Relaxed surfaces of DyUO4 (I41/amd)

Miller indices refer to the conventional cell with roughly a = 5.3 Å, c = 10.7 Å. A slab's termination, or an adsorbate's site, needn't be the most stable one. Unless it was free, the lattice is the bulk crystal's, which may come from another functional.

A (112) slab (8 Dy, 32 O and 8 U atoms, net moment 8 μB), relaxed in r2SCAN:
48
Lattice="6.5236 0 0 -0.0068 7.54 0 0 0 26.2587" pbc="T T F"
O 5.961 1.071 7.649
O 2.67 2.725 7.652
O 6.112 4.494 7.743
O 2.831 6.837 7.729
U 3.829 0.96 8.468
U 0.57 2.821 8.48
Dy 3.856 4.719 8.55
Dy 0.584 6.62 8.553
O 4.944 6.643 9.249
O 1.594 1.068 9.297
O 4.84 2.712 9.281
O 1.69 4.696 9.297
O 3.833 0.823 10.814
O 0.551 2.94 10.846
O 3.855 4.779 10.771
O 0.515 6.584 10.799
Dy 1.636 0.966 11.607
Dy 4.891 2.822 11.594
U 1.625 4.713 11.581
U 4.901 6.606 11.578
O 5.912 4.838 12.338
O 2.737 6.529 12.324
O 5.971 0.87 12.374
O 2.749 2.879 12.397
O 1.588 1.027 13.934
O 4.937 2.718 13.921
O 1.577 4.676 13.861
O 4.878 6.685 13.884
U 5.948 0.95 14.681
U 2.7 2.843 14.678
Dy 5.958 4.734 14.664
Dy 2.689 6.59 14.651
O 3.774 4.615 15.413
O 0.492 6.733 15.445
O 3.81 0.972 15.459
O 0.47 2.777 15.487
O 5.905 0.913 17.009
O 2.636 2.86 16.962
O 6.009 4.844 16.978
O 2.732 6.487 16.962
Dy 3.741 0.936 17.706
Dy 0.47 2.837 17.709
U 3.756 4.734 17.778
U 0.496 6.596 17.79
O 1.495 0.718 18.529
O 4.737 3.062 18.516
O 1.655 4.83 18.607
O 4.888 6.485 18.609

A (111) slab (12 Dy, 48 O and 12 U atoms, net moment 12 μB), relaxed in r2SCAN:
72
Lattice="7.54 0 0 -3.7641 11.2955 0 0 0 26.1625" pbc="T T F"
O 4.622 2.422 7.776
O 0.732 2.73 7.839
U -0.946 3.856 8.379
Dy 2.76 3.867 8.355
O 4.894 4.977 8.493
O 0.774 5.252 8.526
O 2.786 10.839 8.582
O -0.86 11.058 8.562
U 4.633 0.825 9.115
Dy 0.882 0.845 9.205
O 4.624 7.989 9.293
O 1.164 8.01 9.375
O 6.422 2.03 9.654
O 2.738 2.202 9.723
Dy -0.942 9.141 9.895
U 2.916 9.111 9.895
O 2.749 4.842 10.282
O -0.851 4.556 10.398
O 0.954 10.486 10.442
O -2.821 10.3 10.469
U 0.972 6.055 10.604
Dy 4.736 6.062 10.606
O -0.801 7.144 10.966
O 2.899 7.342 11.183
O 0.833 1.411 11.42
O 4.533 1.631 11.54
U 2.786 2.767 11.887
Dy 6.538 2.779 11.867
O 1.066 3.923 12.167
O 4.578 4.223 12.173
O -0.957 9.57 12.15
O 2.859 9.85 12.207
U -2.914 10.969 12.731
Dy 0.892 10.959 12.745
O 0.962 6.547 12.784
O 4.925 6.753 12.935
O 2.603 0.768 13.227
O 6.566 0.973 13.379
U -0.862 7.848 13.432
Dy 2.872 7.857 13.417
O 2.951 3.298 13.989
O -1.078 3.598 13.995
O 0.905 8.966 13.955
O -2.819 9.246 14.012
Dy 0.991 4.742 14.295
U 4.742 4.754 14.276
O 2.996 5.89 14.623
O -0.845 6.109 14.742
O 4.629 0.179 14.98
O 0.789 0.377 15.196
Dy 2.792 1.458 15.556
U 6.557 1.465 15.558
O 2.81 8.33 15.72
O -0.955 8.516 15.693
O 0.839 2.964 15.764
O 4.779 2.679 15.881
Dy -2.834 9.675 16.267
U 0.848 9.705 16.267
O 4.791 5.319 16.44
O 1.106 5.491 16.509
O 2.601 10.806 16.787
O -0.86 10.827 16.87
Dy -0.893 6.675 16.957
U 2.896 6.696 17.047
O 6.754 2.269 17.636
O 4.624 7.759 17.6
O 0.978 7.977 17.58
O 2.634 2.544 17.67
U 0.934 3.664 17.784
Dy 4.768 3.653 17.808
O -0.744 4.791 18.323
O 2.906 5.099 18.387
